Relaxed surfaces of Li8BaPd4 (I4/mmm)

Miller indices refer to the conventional cell with roughly a = 9.1 Å, c = 5.6 Å. A slab's termination, or an adsorbate's site, needn't be the most stable one. Unless it was free, the lattice is the bulk crystal's, which may come from another functional.

A (110) slab (4 Ba, 32 Li and 16 Pd atoms), relaxed in r2SCAN with the first 40 atoms held:
52
Lattice="5.4726 0 0 0 12.8381 0 0 0 28.6381" pbc="T T F"
Li 2.736 6.452 6.405
Li 0 12.805 6.405
Li 2.736 1.643 7.091
Li 0 4.776 7.091
Li 0 8.084 7.094
Li 2.736 11.173 7.094
Pd 1.383 6.422 8.513
Pd 4.09 6.422 8.513
Pd 1.354 12.835 8.513
Pd 4.119 12.835 8.513
Li 0 2.254 8.999
Li 2.736 4.165 8.999
Li 2.736 8.676 8.998
Li 0 10.582 8.998
Li 2.736 1.524 10.02
Li 0 4.895 10.02
Li 0 7.943 10.02
Li 2.736 11.314 10.02
Ba 0 0 11.545
Pd 1.368 3.21 11.545
Pd 4.104 3.21 11.545
Ba 2.736 6.419 11.545
Pd 1.368 9.629 11.545
Pd 4.104 9.629 11.545
Li 2.736 1.524 13.069
Li 0 4.895 13.069
Li 0 7.943 13.069
Li 2.736 11.314 13.069
Li 0 2.227 13.772
Li 2.736 4.192 13.772
Li 2.736 8.646 13.772
Li 0 10.611 13.772
Pd 1.368 0 14.754
Pd 4.104 0 14.754
Pd 1.368 6.419 14.754
Pd 4.104 6.419 14.754
Li 2.736 2.227 15.737
Li 0 4.192 15.737
Li 0 8.646 15.737
Li 2.736 10.611 15.737
Li 2.736 7.938 16.401
Li 0 11.319 16.401
Li 0 1.451 16.459
Li 2.736 4.968 16.459
Pd 1.368 9.629 17.71
Pd 4.104 9.629 17.71
Pd 1.368 3.21 17.767
Pd 4.104 3.21 17.767
Ba 0 6.509 18.195
Ba 2.736 12.748 18.195
Li 0 2.513 19.739
Li 2.736 3.906 19.739

A (110) slab (4 Ba, 32 Li and 16 Pd atoms), relaxed in r2SCAN with the first 34 atoms held:
52
Lattice="5.4726 0 0 0 12.8381 0 0 0 28.6381" pbc="T T F"
Li 0 2.509 6.366
Li 2.736 3.91 6.366
Ba 0 6.486 7.951
Ba 2.736 12.771 7.951
Pd 1.368 3.21 8.34
Pd 4.104 3.21 8.34
Pd 1.368 9.629 8.412
Pd 4.104 9.629 8.412
Li 0 1.524 9.699
Li 2.736 4.895 9.699
Li 2.736 7.943 9.699
Li 0 11.314 9.699
Li 2.736 2.227 10.401
Li 0 4.192 10.401
Li 0 8.646 10.401
Li 2.736 10.611 10.401
Pd 1.368 0 11.384
Pd 4.104 0 11.384
Pd 1.368 6.419 11.384
Pd 4.104 6.419 11.384
Li 0 2.227 12.366
Li 2.736 4.192 12.366
Li 2.736 8.646 12.366
Li 0 10.611 12.366
Li 2.736 1.524 13.069
Li 0 4.895 13.069
Li 0 7.943 13.069
Li 2.736 11.314 13.069
Ba 0 0 14.593
Pd 1.368 3.21 14.593
Pd 4.104 3.21 14.593
Ba 2.736 6.419 14.593
Pd 1.368 9.629 14.593
Pd 4.104 9.629 14.593
Li 2.736 1.622 16.108
Li 0 4.797 16.108
Li 0 8.04 16.105
Li 2.736 11.217 16.105
Li 0 2.23 17.169
Li 2.736 4.189 17.169
Li 2.736 8.655 17.165
Li 0 10.602 17.165
Pd 1.371 6.424 17.576
Pd 4.102 6.424 17.576
Pd 1.366 12.833 17.576
Pd 4.107 12.833 17.576
Li 2.736 1.628 19.03
Li 0 4.791 19.03
Li 0 8.072 19.025
Li 2.736 11.185 19.025
Li 2.736 6.452 19.676
Li 0 12.805 19.676

A (110) slab with H added as an adsorbate (4 Ba, 1 H, 32 Li and 16 Pd atoms), relaxed in r2SCAN with the first 40 atoms held:
53
Lattice="5.4726 0 0 0 12.8381 0 0 0 28.6381" pbc="T T F"
Li 2.736 6.452 6.405
Li 0 12.805 6.405
Li 2.736 1.643 7.091
Li 0 4.776 7.091
Li 0 8.084 7.094
Li 2.736 11.173 7.094
Pd 1.383 6.422 8.513
Pd 4.09 6.422 8.513
Pd 1.354 12.835 8.513
Pd 4.119 12.835 8.513
Li 0 2.254 8.999
Li 2.736 4.165 8.999
Li 2.736 8.676 8.998
Li 0 10.582 8.998
Li 2.736 1.524 10.02
Li 0 4.895 10.02
Li 0 7.943 10.02
Li 2.736 11.314 10.02
Ba 0 0 11.545
Pd 1.368 3.21 11.545
Pd 4.104 3.21 11.545
Ba 2.736 6.419 11.545
Pd 1.368 9.629 11.545
Pd 4.104 9.629 11.545
Li 2.736 1.524 13.069
Li 0 4.895 13.069
Li 0 7.943 13.069
Li 2.736 11.314 13.069
Li 0 2.227 13.772
Li 2.736 4.192 13.772
Li 2.736 8.646 13.772
Li 0 10.611 13.772
Pd 1.368 0 14.754
Pd 4.104 0 14.754
Pd 1.368 6.419 14.754
Pd 4.104 6.419 14.754
Li 2.736 2.227 15.737
Li 0 4.192 15.737
Li 0 8.646 15.737
Li 2.736 10.611 15.737
Li 2.736 4.959 16.439
Li 2.736 7.931 16.444
Li 0 11.387 16.354
Li 0 1.46 16.452
Pd 1.32 9.615 17.748
Pd 4.153 9.615 17.748
Pd 1.369 3.212 17.763
Pd 4.104 3.212 17.763
Ba 0 6.468 18.188
Ba 2.736 12.756 18.197
H 2.736 8.754 18.311
Li 0 2.53 19.723
Li 2.736 3.881 19.728

A (110) slab with H added as an adsorbate (4 Ba, 1 H, 32 Li and 16 Pd atoms), relaxed in r2SCAN with the first 40 atoms held:
53
Lattice="5.4726 0 0 0 12.8381 0 0 0 28.6381" pbc="T T F"
Li 2.736 6.452 6.405
Li 0 12.805 6.405
Li 2.736 1.643 7.091
Li 0 4.776 7.091
Li 0 8.084 7.094
Li 2.736 11.173 7.094
Pd 1.383 6.422 8.513
Pd 4.09 6.422 8.513
Pd 1.354 12.835 8.513
Pd 4.119 12.835 8.513
Li 0 2.254 8.999
Li 2.736 4.165 8.999
Li 2.736 8.676 8.998
Li 0 10.582 8.998
Li 2.736 1.524 10.02
Li 0 4.895 10.02
Li 0 7.943 10.02
Li 2.736 11.314 10.02
Ba 0 0 11.545
Pd 1.368 3.21 11.545
Pd 4.104 3.21 11.545
Ba 2.736 6.419 11.545
Pd 1.368 9.629 11.545
Pd 4.104 9.629 11.545
Li 2.736 1.524 13.069
Li 0 4.895 13.069
Li 0 7.943 13.069
Li 2.736 11.314 13.069
Li 0 2.227 13.772
Li 2.736 4.192 13.772
Li 2.736 8.646 13.772
Li 0 10.611 13.772
Pd 1.368 0 14.754
Pd 4.104 0 14.754
Pd 1.368 6.419 14.754
Pd 4.104 6.419 14.754
Li 2.736 2.227 15.737
Li 0 4.192 15.737
Li 0 8.646 15.737
Li 2.736 10.611 15.737
Li 2.736 5.013 16.407
Li 2.737 7.918 16.395
Li 0 1.378 16.605
Li 0 11.429 16.572
Pd 1.37 3.378 17.731
Pd 4.103 3.378 17.731
Pd 1.369 9.565 17.726
Pd 4.103 9.566 17.725
H 0.001 0.224 18.234
Ba 0 6.425 18.198
Ba 2.736 12.644 18.169
Li 0 1.905 19.226
Li 2.737 3.706 19.783

A (110) slab with H added as an adsorbate (4 Ba, 1 H, 32 Li and 16 Pd atoms), relaxed in r2SCAN with the first 40 atoms held:
53
Lattice="5.4726 0 0 0 12.8381 0 0 0 28.6381" pbc="T T F"
Li 2.736 6.452 6.405
Li 0 12.805 6.405
Li 2.736 1.643 7.091
Li 0 4.776 7.091
Li 0 8.084 7.094
Li 2.736 11.173 7.094
Pd 1.383 6.422 8.513
Pd 4.09 6.422 8.513
Pd 1.354 12.835 8.513
Pd 4.119 12.835 8.513
Li 0 2.254 8.999
Li 2.736 4.165 8.999
Li 2.736 8.676 8.998
Li 0 10.582 8.998
Li 2.736 1.524 10.02
Li 0 4.895 10.02
Li 0 7.943 10.02
Li 2.736 11.314 10.02
Ba 0 0 11.545
Pd 1.368 3.21 11.545
Pd 4.104 3.21 11.545
Ba 2.736 6.419 11.545
Pd 1.368 9.629 11.545
Pd 4.104 9.629 11.545
Li 2.736 1.524 13.069
Li 0 4.895 13.069
Li 0 7.943 13.069
Li 2.736 11.314 13.069
Li 0 2.227 13.772
Li 2.736 4.192 13.772
Li 2.736 8.646 13.772
Li 0 10.611 13.772
Pd 1.368 0 14.754
Pd 4.104 0 14.754
Pd 1.368 6.419 14.754
Pd 4.104 6.419 14.754
Li 2.736 2.227 15.737
Li 0 4.192 15.737
Li 0 8.646 15.737
Li 2.736 10.611 15.737
Li 2.736 7.931 16.39
Li 0 11.335 16.395
Li 0 1.46 16.476
Li 2.736 4.991 16.461
Pd 1.369 9.631 17.718
Pd 4.103 9.631 17.718
Pd 1.427 3.2 17.806
Pd 4.046 3.2 17.806
Ba 0 6.613 18.204
Ba 2.736 12.718 18.176
H 0 3.923 18.459
Li 0 2.423 19.701
Li 2.736 3.904 19.805
